Relaxed structures from a DFT study of the reaction In (adatom) + Ga (top layer) → In (top layer) + Ga (adatom) (an adatom's exchange into the top layer) on clean GaN(11-20)

They can include metastable forms and reference structures, such as a clean host or a free molecule. Learned potentials proposed many of the starting structures, and made any amorphous part.

A slab (Ga40H16InN40, net moment 1 μB), relaxed in r2SCAN+rVV10 with the first 32 atoms held:
97
Lattice="11.0051 0 0 0 10.3482 0 0 0 22.5" pbc="T T F"
H 3.844 2.071 6
H 9.347 2.071 6
H 1.658 4.658 6
H 7.161 4.658 6
H 3.844 7.245 6
H 9.347 7.245 6
H 1.658 9.832 6
H 7.161 9.832 6
H 1.394 2.281 6.458
H 6.897 2.281 6.458
H 4.109 4.868 6.458
H 9.611 4.868 6.458
H 1.394 7.455 6.458
H 6.897 7.455 6.458
H 4.109 10.042 6.458
H 9.611 10.042 6.458
Ga 0.917 0 7.284
Ga 6.42 0 7.284
N 0.917 1.949 7.284
N 6.42 1.949 7.284
Ga 4.585 2.587 7.284
Ga 10.088 2.587 7.284
N 4.585 4.536 7.284
N 10.088 4.536 7.284
Ga 0.917 5.174 7.284
Ga 6.42 5.174 7.284
N 0.917 7.123 7.284
N 6.42 7.123 7.284
Ga 4.585 7.761 7.284
Ga 10.088 7.761 7.284
N 4.585 9.71 7.284
N 10.088 9.71 7.284
Ga 3.652 0.028 8.875
Ga 9.14 0.025 8.869
N 3.688 1.971 8.896
N 9.188 1.971 8.89
Ga 1.855 2.613 8.87
Ga 7.356 2.607 8.876
N 1.817 4.559 8.888
N 7.318 4.554 8.885
Ga 3.646 5.199 8.865
Ga 9.146 5.2 8.867
N 3.684 7.146 8.883
N 9.187 7.146 8.888
Ga 1.855 7.793 8.865
Ga 7.359 7.798 8.867
N 1.819 9.738 8.897
N 7.306 9.741 8.902
N 4.569 4.562 10.448
N 6.441 7.147 10.449
N 0.932 7.154 10.448
Ga 4.612 7.784 10.435
N 10.073 9.741 10.45
Ga 0.895 0.037 10.467
Ga 6.425 0.031 10.521
N 0.932 1.984 10.456
N 6.436 1.98 10.467
Ga 4.605 2.613 10.461
Ga 10.093 2.614 10.461
N 10.07 4.565 10.451
Ga 0.899 5.201 10.45
Ga 6.412 5.198 10.452
Ga 10.099 7.793 10.453
N 4.578 9.735 10.48
N 3.661 7.143 12.028
Ga 3.665 0.028 12.068
Ga 9.143 0.012 12.088
N 3.673 1.961 12.086
N 9.165 1.965 12.071
Ga 1.844 2.607 12.097
Ga 7.336 2.593 12.125
N 1.83 4.556 12.058
N 7.343 4.555 12.052
Ga 3.644 5.195 12.074
Ga 9.155 5.198 12.092
N 9.19 7.138 12.068
Ga 1.844 7.795 12.071
Ga 7.373 7.796 12.079
N 1.825 9.746 12.078
N 7.334 9.716 12.082
Ga 10.252 2.749 13.436
Ga 4.78 2.763 13.438
Ga 0.745 5.328 13.437
Ga 6.25 5.294 13.43
Ga 4.767 7.828 13.402
Ga 10.277 7.913 13.443
Ga 0.731 0.149 13.54
N 0.917 1.982 13.644
N 4.547 4.581 13.637
N 10.078 4.563 13.647
N 0.957 7.146 13.649
N 6.442 7.122 13.629
N 10.058 9.719 13.648
N 6.45 2.087 13.723
N 4.393 9.634 13.776
In 6.595 0.018 14.113
Ga 2.881 9.785 14.911
